Relaxed structures from a DFT study of interstitial H in amorphous Ga-Zn oxide (Ga:Zn = 5:1)

They can include metastable forms and reference structures, such as a clean host or a free molecule. Learned potentials proposed many of the starting structures, and made any amorphous part.

A periodic cell (Ga60HO102Zn12, charge +1), relaxed in r2SCAN:
175
Lattice="12.78 0 0 0 12.78 0 0 0 12.78" pbc="T T T"
Zn 9.402 3.81 0.088
O 11.961 0.003 0.152
O 12.092 5.393 0.201
Ga 9.883 8.559 0.242
Ga 0.972 6.162 0.421
O 1.741 4.488 0.534
O 6.646 5.221 0.508
Ga 7.135 9.244 0.637
O 10.751 10.235 0.649
O 4.865 2.221 0.745
O 8.148 2.371 0.834
O 8.262 7.774 0.838
O 10.882 2.638 0.87
O 0.609 9.46 0.917
O 2.233 12.542 0.937
Ga 12.762 3.513 0.955
Zn 4.815 4.317 1.273
Ga 0.564 0.343 1.355
Zn 4.021 0.5 1.429
Ga 7.957 12.345 1.408
O 9.489 5.188 1.463
Ga 7.947 6.093 1.456
Ga 6.491 2.197 1.607
Ga 4.501 7.496 1.574
O 10.928 7.943 1.754
O 7.753 10.57 1.86
O 0.817 2.056 2.111
O 1.38 6.83 2.082
O 6.008 8.43 2.087
O 3.372 8.922 2.088
O 6.546 0.462 2.249
O 4.03 5.871 2.206
Ga 11.615 9.603 2.233
O 9.424 0.265 2.269
Ga 9.63 2.161 2.251
Zn 11.028 6.028 2.273
Ga 1.553 8.679 2.259
O 12.3 4.391 2.603
O 5.915 3.482 2.792
O 12.516 12.214 2.825
O 4.545 11.686 3
O 7.192 6.155 3.161
O 3.755 1.454 3.323
Ga 2.409 5.803 3.334
Ga 4.233 9.869 3.444
O 10.413 10.634 3.401
Ga 2.057 2.175 3.535
O 8.688 3.31 3.471
O 0.295 9.271 3.457
Ga 8.594 10.381 3.495
H 0.407 12.361 3.543
O 10.944 1.742 3.636
Ga 10.752 12.553 3.577
O 2.96 4.001 3.829
Ga 6.761 7.912 3.777
Ga 12.194 3.059 3.872
Ga 7.148 4.443 3.909
Ga 5.983 12.711 3.996
O 8.477 8.637 4.067
O 10.831 6.561 4.257
Ga 3.228 12.28 4.276
O 1.609 0.338 4.433
Ga 4.769 2.814 4.351
O 3.219 7.185 4.401
O 7.505 11.632 4.424
O 5.585 9.317 4.519
O 2.725 10.431 4.458
O 6.335 1.644 4.765
O 0.931 2.791 4.878
O 1.098 5.62 4.885
Zn 4.691 6.036 4.885
Ga 1.05 9.86 5.043
Ga 9.498 3.627 5.108
O 5.605 4.38 5.083
Ga 9.896 7.896 5.087
Ga 12.084 5.656 5.225
O 11.276 3.971 5.293
O 10.381 12.434 5.431
O 8.203 4.868 5.504
O 6.227 7.174 5.487
O 4.592 12.593 5.468
Ga 2.133 4.116 5.69
O 0.142 11.207 5.834
O 11.203 8.889 5.94
O 3.667 2.603 6.003
O 1.154 8.344 6.133
Ga 0.818 0.1 6.162
O 9.062 2.202 6.184
Ga 2.625 7.187 6.235
Ga 7.602 11.415 6.251
Ga 7.262 1.666 6.392
O 3.372 5.461 6.448
Ga 5.535 8.887 6.381
Zn 10.972 10.795 6.417
Ga 7.46 6.19 6.532
Ga 10.421 1.017 6.631
O 8.885 7.394 6.596
O 8.953 10.271 6.596
Ga 3.972 0.957 6.824
O 12.3 1.316 6.811
O 6.075 10.596 6.936
O 11.941 6.229 7.016
O 3.872 8.408 7.007
Zn 4.968 4.252 7.076
Ga 12.382 8.03 7.081
O 2.292 0.121 7.259
O 7.3 0.073 7.283
O 6.188 2.661 7.422
O 1.35 4.018 7.404
Ga 8.429 8.875 7.651
Ga 0.021 2.768 7.88
O 6.279 5.667 7.851
O 6.677 8.333 7.91
O 11.693 11.365 8.29
O 9.917 0.898 8.395
O 11.194 3.571 8.403
O 4.547 0.279 8.453
Ga 11.182 5.401 8.491
Ga 5.729 11.598 8.473
O 1.949 7.483 8.648
O 1.779 10.312 8.607
Ga 3.174 8.972 8.677
O 12.063 8.573 8.784
Ga 2.538 3.673 8.9
O 4.367 3.669 8.928
Ga 2.836 11.947 8.87
O 9.612 6.275 8.986
Ga 5.897 7.074 9.002
O 1.296 2.289 9.128
O 4.208 10.602 9.142
Ga 6.16 2.913 9.219
Ga 0.049 10.221 9.156
Zn 9.621 2.618 9.315
O 9.053 9.305 9.291
O 7.934 3.678 9.399
Ga 10.969 12.606 9.411
Zn 10.428 8.059 9.729
O 4.495 7.982 9.822
Ga 8.375 5.332 10.023
O 12.215 5.902 9.973
Ga 1.225 6.504 9.966
O 6.903 11.381 9.99
O 2.099 4.903 10.249
O 12.133 0.812 10.396
O 2.043 12.55 10.435
O 6.797 6.305 10.483
Ga 8.559 10.578 10.532
O 6.271 1.876 10.702
Ga 1.19 1.424 10.753
O 10.123 11.618 10.775
O 12.709 10.26 11.049
O 9.712 2.026 11.195
O 2.813 2.308 11.314
O 9.606 4.965 11.353
Ga 11.138 5.957 11.543
Ga 4.446 8.895 11.451
Zn 4.596 1.7 11.618
O 10.722 7.736 11.591
Zn 7.92 1.533 11.659
O 1.242 7.296 11.727
O 2.833 9.755 11.666
Ga 6.092 11.683 11.672
Ga 2.7 4.049 11.805
Ga 5.671 5.886 11.912
Ga 11.336 1.587 11.996
Ga 1.113 9.163 11.988
Zn 2.802 11.725 12.018
O 0.203 2.48 12.123
O 4.412 4.591 12.077
O 8.473 9.646 12.075
Ga 11.426 11.223 12.083
O 4.591 12.539 12.191
O 5.761 9.927 12.278
O 7.591 12.503 12.409
O 4.72 7.396 12.517

A periodic cell (Ga60HO102Zn12, charge +1), relaxed in HSE06:
175
Lattice="12.78 0 0 0 12.78 0 0 0 12.78" pbc="T T T"
Zn 9.405 3.822 0.107
O 12.09 5.39 0.191
Ga 9.885 8.558 0.239
O 11.953 12.777 0.157
Ga 0.962 6.158 0.424
O 1.73 4.489 0.515
O 6.64 5.241 0.51
Ga 7.139 9.251 0.641
O 10.769 10.221 0.635
O 4.874 2.219 0.748
O 8.142 2.371 0.838
O 8.263 7.782 0.837
O 10.874 2.636 0.868
Ga 12.761 3.511 0.949
O 0.617 9.45 0.916
O 2.224 12.555 0.927
Zn 4.828 4.327 1.278
Ga 0.559 0.354 1.352
Zn 4.003 0.517 1.424
Ga 7.956 12.347 1.414
O 9.473 5.199 1.474
Ga 7.937 6.108 1.46
Ga 6.492 2.189 1.617
Ga 4.504 7.499 1.577
O 10.925 7.945 1.751
O 7.759 10.573 1.861
O 0.822 2.061 2.111
O 1.385 6.827 2.078
O 6.013 8.426 2.089
O 3.373 8.916 2.103
O 4.027 5.879 2.204
Ga 11.615 9.595 2.228
O 9.418 0.267 2.275
O 6.549 0.459 2.259
Ga 9.626 2.159 2.251
Zn 11.014 6.029 2.283
Ga 1.554 8.672 2.257
O 12.293 4.388 2.59
O 5.917 3.475 2.796
O 12.523 12.244 2.837
O 4.54 11.687 3.008
O 7.184 6.158 3.163
O 3.747 1.461 3.326
Ga 2.409 5.804 3.331
O 0.301 9.278 3.449
O 10.414 10.642 3.38
Ga 2.055 2.186 3.538
O 8.683 3.308 3.47
Ga 4.223 9.875 3.452
Ga 8.599 10.381 3.493
H 0.411 12.406 3.549
O 10.941 1.749 3.627
Ga 10.756 12.559 3.573
O 2.951 4.011 3.834
Ga 6.76 7.917 3.779
Ga 12.189 3.065 3.862
Ga 7.146 4.444 3.905
Ga 5.981 12.701 3.998
O 8.474 8.643 4.075
O 10.831 6.571 4.267
Ga 3.222 12.283 4.273
O 1.609 0.342 4.443
Ga 4.779 2.798 4.362
O 3.216 7.176 4.397
O 7.498 11.616 4.426
O 5.569 9.307 4.521
O 2.717 10.437 4.456
O 6.333 1.628 4.771
O 0.925 2.803 4.867
O 1.087 5.621 4.88
Zn 4.69 6.026 4.892
Ga 1.047 9.859 5.039
Ga 9.489 3.625 5.104
O 5.607 4.37 5.079
Ga 9.888 7.895 5.098
Ga 12.077 5.657 5.227
O 11.264 3.98 5.273
O 10.397 12.437 5.426
O 8.199 4.869 5.496
O 6.222 7.174 5.481
O 4.586 12.59 5.461
Ga 2.126 4.128 5.681
O 0.152 11.202 5.844
O 11.196 8.886 5.944
O 3.681 2.592 6.001
O 1.151 8.342 6.132
Ga 0.82 0.095 6.166
O 9.068 2.196 6.174
Ga 2.626 7.194 6.216
Ga 7.598 11.408 6.251
Ga 7.268 1.661 6.391
O 3.363 5.468 6.441
Ga 5.525 8.885 6.38
Zn 10.974 10.796 6.423
Ga 7.45 6.188 6.522
Ga 10.43 1.019 6.625
O 8.873 7.392 6.599
O 8.946 10.267 6.603
Ga 3.967 0.944 6.818
O 12.308 1.319 6.807
O 6.077 10.589 6.944
O 11.941 6.231 7.017
O 3.863 8.408 7.006
Zn 4.969 4.239 7.074
Ga 12.379 8.03 7.078
O 2.291 0.122 7.263
O 7.312 0.069 7.27
O 6.214 2.667 7.425
O 1.366 3.997 7.397
Ga 8.416 8.873 7.651
O 6.272 5.675 7.842
Ga 0.028 2.766 7.877
O 6.669 8.326 7.9
O 11.696 11.365 8.298
O 4.549 0.26 8.437
O 9.938 0.903 8.389
O 11.21 3.578 8.401
Ga 11.194 5.403 8.495
Ga 5.721 11.581 8.481
O 1.779 10.316 8.615
O 1.945 7.502 8.681
Ga 3.17 8.972 8.678
O 12.055 8.582 8.772
Ga 2.541 3.67 8.902
O 4.367 3.652 8.918
Ga 2.835 11.945 8.868
O 9.624 6.264 8.996
Ga 5.9 7.073 9.001
O 1.286 2.303 9.14
O 4.2 10.597 9.139
Ga 6.173 2.917 9.216
Ga 0.051 10.218 9.157
Zn 9.633 2.62 9.317
O 9.035 9.292 9.293
O 7.942 3.682 9.4
Ga 10.971 12.607 9.412
Zn 10.425 8.059 9.725
O 4.508 7.989 9.823
Ga 8.382 5.33 10.028
O 12.222 5.905 9.976
Ga 1.232 6.504 9.982
O 6.9 11.376 9.996
O 2.112 4.907 10.243
O 12.139 0.791 10.41
O 2.057 12.561 10.431
O 6.792 6.291 10.477
Ga 8.558 10.57 10.531
O 6.277 1.891 10.7
Ga 1.193 1.425 10.754
O 10.126 11.605 10.765
O 12.716 10.255 11.05
O 9.72 2.007 11.189
O 2.815 2.316 11.309
O 9.607 4.961 11.357
Ga 11.136 5.955 11.537
Ga 4.45 8.895 11.453
Zn 4.602 1.701 11.619
O 10.705 7.725 11.587
Zn 7.923 1.531 11.664
O 1.239 7.295 11.737
O 2.838 9.751 11.675
Ga 6.098 11.679 11.679
Ga 2.706 4.053 11.801
Ga 5.668 5.893 11.912
Ga 11.335 1.577 11.999
Ga 1.12 9.161 11.99
Zn 2.811 11.729 12.014
O 0.202 2.458 12.136
O 4.41 4.603 12.084
O 8.475 9.652 12.079
Ga 11.43 11.222 12.075
O 4.599 12.537 12.184
O 5.768 9.923 12.274
O 7.586 12.503 12.419
O 4.724 7.402 12.52

A periodic cell (Ga60O102Zn12), relaxed in r2SCAN:
174
Lattice="12.78 0 0 0 12.78 0 0 0 12.78" pbc="T T T"
O 12.075 0.026 0.053
Zn 9.432 3.827 0.15
O 12.085 5.422 0.244
Ga 9.95 8.601 0.318
Ga 0.98 6.136 0.439
O 6.67 5.246 0.511
O 1.753 4.464 0.551
Ga 7.154 9.233 0.643
O 10.73 10.313 0.649
O 4.877 2.21 0.744
O 8.156 2.373 0.842
O 10.886 2.613 0.88
O 8.32 7.802 0.904
O 0.663 9.527 0.92
Ga 0.007 3.446 0.981
O 2.237 12.495 0.989
Zn 4.829 4.308 1.278
Zn 3.985 0.519 1.442
Ga 7.953 12.328 1.423
Ga 0.526 0.138 1.511
O 9.529 5.229 1.497
Ga 7.971 6.109 1.471
Ga 6.499 2.18 1.614
Ga 4.489 7.483 1.576
O 11.029 8.078 1.803
O 7.712 10.561 1.88
O 0.785 1.943 2.138
O 1.391 6.814 2.091
O 6.011 8.394 2.082
O 3.365 8.901 2.103
O 4.03 5.854 2.205
O 9.415 0.231 2.284
O 6.541 0.453 2.263
Ga 9.649 2.107 2.266
Zn 11.073 6.134 2.25
Ga 1.53 8.664 2.264
Ga 11.687 9.871 2.27
O 12.34 4.358 2.6
O 12.338 11.85 2.653
O 5.923 3.476 2.789
O 4.535 11.669 3.024
O 7.191 6.13 3.167
O 3.772 1.47 3.314
Ga 2.413 5.783 3.343
O 8.703 3.284 3.467
O 0.313 9.221 3.496
Ga 4.228 9.848 3.452
Ga 8.532 10.361 3.527
O 10.327 10.58 3.507
O 10.98 1.685 3.626
Ga 2.034 2.088 3.563
Ga 10.815 12.476 3.561
Ga 6.744 7.878 3.781
Ga 12.202 3.028 3.863
O 2.969 3.995 3.856
Ga 7.154 4.419 3.91
Ga 5.958 12.715 4.008
O 8.44 8.609 4.09
Ga 4.748 2.818 4.349
O 10.835 6.549 4.255
Ga 3.216 12.227 4.305
O 3.227 7.164 4.409
O 7.461 11.623 4.448
O 1.652 0.35 4.462
O 5.583 9.289 4.522
O 2.751 10.392 4.514
O 6.326 1.646 4.776
O 0.932 2.785 4.889
O 1.1 5.615 4.897
Zn 4.689 6.013 4.904
Ga 1.05 9.853 5.049
Ga 9.501 3.613 5.105
O 5.61 4.365 5.087
Ga 9.902 7.902 5.064
Ga 12.082 5.637 5.226
O 11.278 3.95 5.281
O 10.414 12.43 5.434
O 8.205 4.851 5.503
O 6.222 7.151 5.5
O 4.585 12.592 5.482
Ga 2.131 4.102 5.695
O 0.161 11.171 5.899
O 3.673 2.604 6.031
O 11.19 8.877 5.959
Ga 0.81 0.084 6.134
O 9.061 2.187 6.177
Ga 2.623 7.177 6.235
O 1.157 8.331 6.16
Ga 7.58 11.405 6.27
Ga 7.258 1.658 6.398
Ga 5.534 8.872 6.388
Zn 10.972 10.79 6.404
O 3.371 5.452 6.469
Ga 7.472 6.18 6.534
Ga 10.433 1.012 6.623
O 8.902 7.377 6.595
O 8.94 10.269 6.604
Ga 3.94 0.943 6.832
O 12.311 1.31 6.825
O 6.051 10.587 6.949
O 11.94 6.21 7.023
O 3.874 8.389 7.021
Zn 4.978 4.236 7.081
Ga 12.374 8.014 7.084
O 2.273 0.107 7.27
O 7.275 0.067 7.298
O 6.222 2.68 7.44
O 1.349 4.016 7.414
Ga 8.45 8.858 7.651
Ga 0.04 2.743 7.911
O 6.292 5.659 7.857
O 6.693 8.322 7.905
O 11.673 11.346 8.303
O 9.905 0.896 8.383
O 11.214 3.566 8.424
O 4.534 0.281 8.465
Ga 11.201 5.396 8.516
Ga 5.717 11.601 8.484
O 1.775 10.303 8.623
O 1.958 7.483 8.691
Ga 3.174 8.969 8.689
O 12.06 8.553 8.79
Ga 2.554 3.691 8.896
O 4.383 3.678 8.945
Ga 2.817 11.944 8.886
O 9.63 6.271 9.016
Ga 5.913 7.069 9.005
O 1.347 2.283 9.136
O 4.199 10.602 9.148
Ga 6.181 2.924 9.234
Ga 0.04 10.206 9.155
Zn 9.639 2.609 9.326
O 9.055 9.295 9.3
O 7.954 3.681 9.421
Ga 10.967 12.614 9.402
O 4.518 7.984 9.824
Zn 10.434 8.065 9.766
O 12.223 5.902 10.005
Ga 1.234 6.502 10.002
O 6.899 11.372 9.998
Ga 8.395 5.33 10.055
O 12.129 0.88 10.329
O 2.115 4.898 10.266
O 6.807 6.303 10.492
Ga 8.565 10.573 10.543
O 2.026 12.543 10.456
O 6.285 1.881 10.713
Ga 1.188 1.429 10.77
O 10.122 11.631 10.768
O 12.699 10.237 11.047
O 9.72 2.013 11.198
O 2.815 2.283 11.362
O 9.614 4.97 11.395
Ga 4.45 8.892 11.456
Zn 4.607 1.679 11.619
Ga 11.142 5.973 11.577
O 10.724 7.751 11.628
O 2.838 9.753 11.649
Zn 7.934 1.533 11.68
Ga 6.091 11.67 11.683
Ga 2.71 4.031 11.819
O 1.255 7.291 11.758
Ga 5.676 5.886 11.918
Ga 11.36 1.599 11.983
Ga 1.121 9.166 11.997
O 0.183 2.566 12.069
O 4.427 4.58 12.085
O 8.477 9.64 12.084
Ga 11.439 11.251 12.073
Zn 2.78 11.725 12.051
O 4.584 12.524 12.182
O 5.766 9.912 12.289
O 7.581 12.502 12.424
O 4.705 7.385 12.516

A periodic cell (Ga60HO102Zn12, charge -1), relaxed in r2SCAN:
175
Lattice="12.78 0 0 0 12.78 0 0 0 12.78" pbc="T T T"
H 2.527 10.44 0.022
O 12.097 0.091 0.06
Zn 9.451 3.882 0.191
O 12.099 5.412 0.293
Ga 9.922 8.698 0.276
Ga 0.983 6.199 0.357
O 6.808 5.177 0.47
O 1.771 4.519 0.552
Ga 7.143 9.26 0.637
O 10.764 10.386 0.618
O 5.002 2.229 0.735
O 8.255 2.391 0.799
O 8.305 7.803 0.764
O 10.973 2.707 0.917
Ga 0.039 3.512 0.943
O 0.566 9.326 0.881
O 2.238 0.102 0.998
Zn 4.908 4.316 1.309
Ga 8.042 12.353 1.356
Ga 0.516 0.251 1.536
O 9.568 5.289 1.523
Ga 7.987 6.16 1.463
Zn 4.043 0.645 1.57
Ga 6.614 2.216 1.615
Ga 4.573 7.534 1.572
O 10.889 8.204 1.849
O 7.788 10.594 1.828
O 1.289 6.771 2.082
O 6.1 8.421 2.083
O 9.53 0.24 2.204
Ga 9.691 2.115 2.245
O 3.332 8.799 2.225
Ga 11.703 9.923 2.236
O 6.739 0.516 2.287
O 0.697 2.022 2.288
O 4.349 5.911 2.28
Zn 10.932 6.351 2.293
Ga 1.492 8.613 2.254
O 12.601 4.43 2.697
O 12.383 11.888 2.651
O 6.037 3.496 2.791
O 4.515 12.001 2.935
O 7.302 6.211 3.18
O 3.805 1.86 3.254
Ga 1.386 5.368 3.269
O 8.721 3.287 3.41
O 0.288 9.222 3.486
Ga 8.552 10.407 3.491
O 10.354 10.614 3.501
Ga 10.843 12.487 3.564
O 10.982 1.701 3.654
Ga 2.063 2.005 3.656
Ga 6.736 7.929 3.825
Ga 12.266 2.97 3.878
O 2.773 4.338 3.885
Ga 7.144 4.52 3.903
Ga 5.972 12.705 3.945
Ga 3.839 9.03 4.037
O 8.444 8.683 4.104
Zn 4.215 5.776 4.256
O 10.769 6.601 4.278
Ga 3.295 12.026 4.303
Ga 4.893 2.783 4.444
O 7.486 11.639 4.439
O 1.789 0.3 4.482
O 5.537 9.349 4.572
O 2.668 10.318 4.621
O 3.242 7.417 4.666
O 6.373 1.617 4.796
O 0.984 2.786 4.94
O 5.516 4.481 5.003
O 0.859 5.666 5.025
Ga 9.464 3.552 5.058
Ga 9.911 8.022 5.075
Ga 0.926 9.805 5.102
O 11.238 3.918 5.235
Ga 11.864 5.645 5.371
O 10.413 12.454 5.43
O 8.197 4.822 5.485
O 6.291 7.215 5.522
O 4.597 12.588 5.488
Ga 2.108 4.202 5.751
O 0.129 11.233 5.855
O 3.68 2.641 6.001
O 11.267 8.917 5.968
Ga 0.87 0.089 6.146
O 9.073 2.173 6.191
O 1.164 8.34 6.228
Ga 7.623 11.401 6.254
Ga 7.277 1.65 6.433
Zn 10.992 10.837 6.45
O 3.324 5.481 6.512
Ga 7.525 6.225 6.478
Ga 2.718 7.254 6.538
Ga 5.627 8.836 6.46
Ga 10.475 1.028 6.623
O 8.999 7.387 6.603
O 9.005 10.28 6.599
Ga 3.938 0.969 6.797
O 12.352 1.324 6.831
Zn 5 4.407 7.003
O 6.146 10.567 6.978
O 11.852 6.25 7.118
Ga 12.401 8.026 7.146
O 3.958 8.514 7.169
O 7.309 0.055 7.315
O 2.29 0.167 7.306
O 6.239 2.753 7.377
O 1.322 4.058 7.452
Ga 8.547 8.87 7.674
O 6.428 5.626 7.839
O 6.829 8.309 7.947
Ga 0.084 2.731 7.961
O 11.738 11.367 8.314
O 4.584 0.349 8.426
O 9.952 0.893 8.38
O 11.257 3.564 8.463
O 1.836 10.384 8.54
Ga 5.784 11.665 8.452
Ga 11.233 5.388 8.622
O 2.042 7.424 8.589
Ga 2.603 3.772 8.884
O 4.433 3.79 8.899
O 12.159 8.586 8.855
Ga 3.216 9.025 8.886
Ga 2.902 11.983 8.908
Ga 6.078 7.006 8.996
O 9.682 6.304 9.083
O 1.434 2.325 9.15
Ga 6.204 3.003 9.174
Ga 0.144 10.26 9.175
O 4.308 10.694 9.184
Zn 9.676 2.599 9.321
O 9.177 9.363 9.299
O 8.026 3.682 9.382
Ga 11.043 12.644 9.404
O 4.716 7.872 9.773
Zn 10.515 8.105 9.804
Ga 1.307 6.58 10.014
O 6.977 11.42 9.972
Ga 8.472 5.302 10.082
O 12.288 5.924 10.059
O 12.203 0.938 10.305
O 2.167 4.95 10.281
O 6.909 6.245 10.519
Ga 8.627 10.641 10.526
O 2.097 12.584 10.48
O 6.323 1.973 10.666
Ga 1.276 1.47 10.78
O 2.849 9.188 10.833
O 10.195 11.678 10.769
O 0.039 10.333 11.06
O 9.772 1.998 11.19
O 2.884 2.338 11.375
O 9.712 4.925 11.396
Ga 4.563 8.813 11.351
Zn 7.956 1.567 11.633
Zn 4.678 1.712 11.625
Ga 11.183 5.999 11.613
Ga 6.105 11.677 11.631
O 10.736 7.764 11.665
Ga 2.764 4.081 11.829
O 1.258 7.345 11.752
Ga 5.763 5.877 11.941
Ga 11.413 1.642 11.962
Ga 1.393 9.379 12.003
O 0.242 2.595 12.073
O 4.468 4.623 12.138
O 8.492 9.72 12.072
Ga 11.529 11.294 12.056
O 4.625 12.568 12.099
O 5.766 9.918 12.243
Zn 2.793 11.897 12.164
O 7.597 12.538 12.377
O 4.81 7.394 12.526

A periodic cell (Ga60HO102Zn12, charge -1), relaxed in HSE06:
175
Lattice="12.78 0 0 0 12.78 0 0 0 12.78" pbc="T T T"
H 2.527 10.435 0.021
O 12.088 0.088 0.059
Zn 9.46 3.898 0.213
O 12.102 5.396 0.27
Ga 9.926 8.704 0.269
Ga 0.975 6.192 0.355
O 1.765 4.518 0.533
O 6.802 5.197 0.469
Ga 7.148 9.271 0.642
O 10.784 10.38 0.602
O 5.011 2.228 0.741
O 8.252 2.398 0.798
O 8.307 7.818 0.772
O 10.969 2.709 0.913
Ga 0.036 3.513 0.93
O 0.578 9.319 0.877
O 2.235 0.101 1
Zn 4.918 4.323 1.31
Ga 8.04 12.358 1.359
Ga 0.513 0.252 1.526
O 9.554 5.314 1.532
Ga 7.972 6.178 1.464
Zn 4.027 0.668 1.583
Ga 6.619 2.216 1.625
Ga 4.583 7.539 1.574
O 10.892 8.222 1.842
O 7.79 10.602 1.831
O 1.286 6.764 2.078
O 6.103 8.427 2.09
O 9.528 0.244 2.202
Ga 9.69 2.114 2.24
Ga 1.49 8.604 2.248
O 3.329 8.783 2.235
Ga 11.706 9.934 2.23
O 6.75 0.521 2.297
O 0.695 2.01 2.292
O 4.359 5.92 2.279
Zn 10.884 6.389 2.323
O 12.379 11.891 2.641
O 12.609 4.414 2.682
O 6.041 3.497 2.793
O 4.514 12.025 2.942
O 7.295 6.217 3.181
O 3.789 1.883 3.261
Ga 1.37 5.362 3.264
O 8.718 3.286 3.401
O 0.299 9.234 3.477
Ga 8.553 10.41 3.49
O 10.35 10.625 3.484
O 10.983 1.702 3.642
Ga 10.844 12.492 3.554
Ga 2.049 1.989 3.663
Ga 6.739 7.936 3.831
Ga 12.263 2.97 3.865
O 2.763 4.361 3.894
Ga 7.134 4.526 3.901
Ga 5.975 12.706 3.947
Ga 3.837 9.023 4.04
O 8.445 8.691 4.111
Zn 4.204 5.773 4.25
O 10.755 6.613 4.298
Ga 3.3 12.022 4.309
O 7.48 11.63 4.443
O 1.796 0.295 4.501
Ga 4.887 2.776 4.459
O 5.529 9.34 4.58
O 2.672 10.317 4.614
O 3.251 7.421 4.683
O 6.365 1.612 4.802
O 0.979 2.797 4.926
Ga 9.452 3.547 5.046
O 5.508 4.477 4.999
O 0.835 5.662 5.014
Ga 9.896 8.027 5.099
Ga 0.935 9.799 5.099
O 11.222 3.923 5.209
Ga 11.848 5.641 5.373
O 10.438 12.456 5.424
O 8.19 4.822 5.475
O 6.3 7.224 5.524
O 4.598 12.581 5.488
Ga 2.092 4.221 5.742
O 0.146 11.219 5.866
O 3.692 2.625 6.009
O 11.259 8.915 5.974
Ga 0.875 0.075 6.16
O 9.077 2.163 6.172
O 1.161 8.335 6.227
Ga 7.616 11.395 6.255
Ga 7.28 1.644 6.432
O 3.307 5.482 6.521
Ga 7.518 6.22 6.475
Ga 2.723 7.258 6.547
Ga 5.622 8.832 6.465
Zn 10.996 10.836 6.451
Ga 10.483 1.029 6.612
O 8.984 7.387 6.616
O 8.996 10.277 6.604
Ga 3.938 0.953 6.797
O 12.361 1.323 6.825
Zn 4.993 4.399 7.002
O 6.15 10.559 6.989
O 11.845 6.251 7.114
Ga 12.398 8.024 7.141
O 3.959 8.511 7.181
O 7.317 0.051 7.304
O 2.293 0.159 7.314
O 6.262 2.756 7.38
O 1.327 4.042 7.444
Ga 8.532 8.874 7.679
O 6.419 5.633 7.832
O 6.822 8.305 7.948
Ga 0.088 2.728 7.955
O 11.743 11.369 8.318
O 4.588 0.326 8.417
O 9.971 0.899 8.368
O 11.27 3.569 8.457
Ga 5.78 11.646 8.462
Ga 11.243 5.388 8.622
O 2.042 7.428 8.6
O 1.839 10.381 8.558
O 12.151 8.594 8.842
Ga 2.604 3.768 8.878
O 4.431 3.773 8.889
Ga 3.214 9.022 8.899
Ga 2.905 11.978 8.914
Ga 6.079 7.003 8.998
O 9.693 6.291 9.095
O 1.426 2.335 9.153
Ga 6.213 3.007 9.17
Ga 0.143 10.259 9.174
O 4.304 10.686 9.193
Zn 9.685 2.601 9.318
O 9.164 9.353 9.303
O 8.034 3.688 9.379
Ga 11.044 12.647 9.4
O 4.727 7.872 9.781
Zn 10.514 8.101 9.801
Ga 1.314 6.575 10.02
O 6.979 11.415 9.977
Ga 8.477 5.298 10.087
O 12.293 5.927 10.056
O 12.208 0.923 10.31
O 2.176 4.949 10.271
O 6.905 6.231 10.513
Ga 8.629 10.636 10.526
O 2.105 12.593 10.478
O 6.329 1.993 10.666
Ga 1.281 1.472 10.774
O 2.856 9.171 10.845
O 10.199 11.668 10.755
O 0.045 10.333 11.056
O 9.78 1.982 11.179
O 2.888 2.345 11.367
O 9.708 4.928 11.404
Ga 4.571 8.814 11.354
Zn 7.96 1.571 11.639
Zn 4.685 1.713 11.629
Ga 11.183 5.997 11.605
Ga 6.114 11.675 11.635
O 10.725 7.756 11.664
Ga 2.768 4.084 11.821
O 1.256 7.335 11.753
Ga 5.759 5.883 11.938
Ga 11.415 1.636 11.956
Ga 1.392 9.373 11.999
Ga 11.533 11.297 12.043
O 0.244 2.576 12.078
O 4.463 4.637 12.142
O 8.497 9.727 12.076
O 4.635 12.567 12.082
O 5.776 9.918 12.242
Zn 2.803 11.905 12.165
O 7.596 12.54 12.384
O 4.824 7.402 12.531
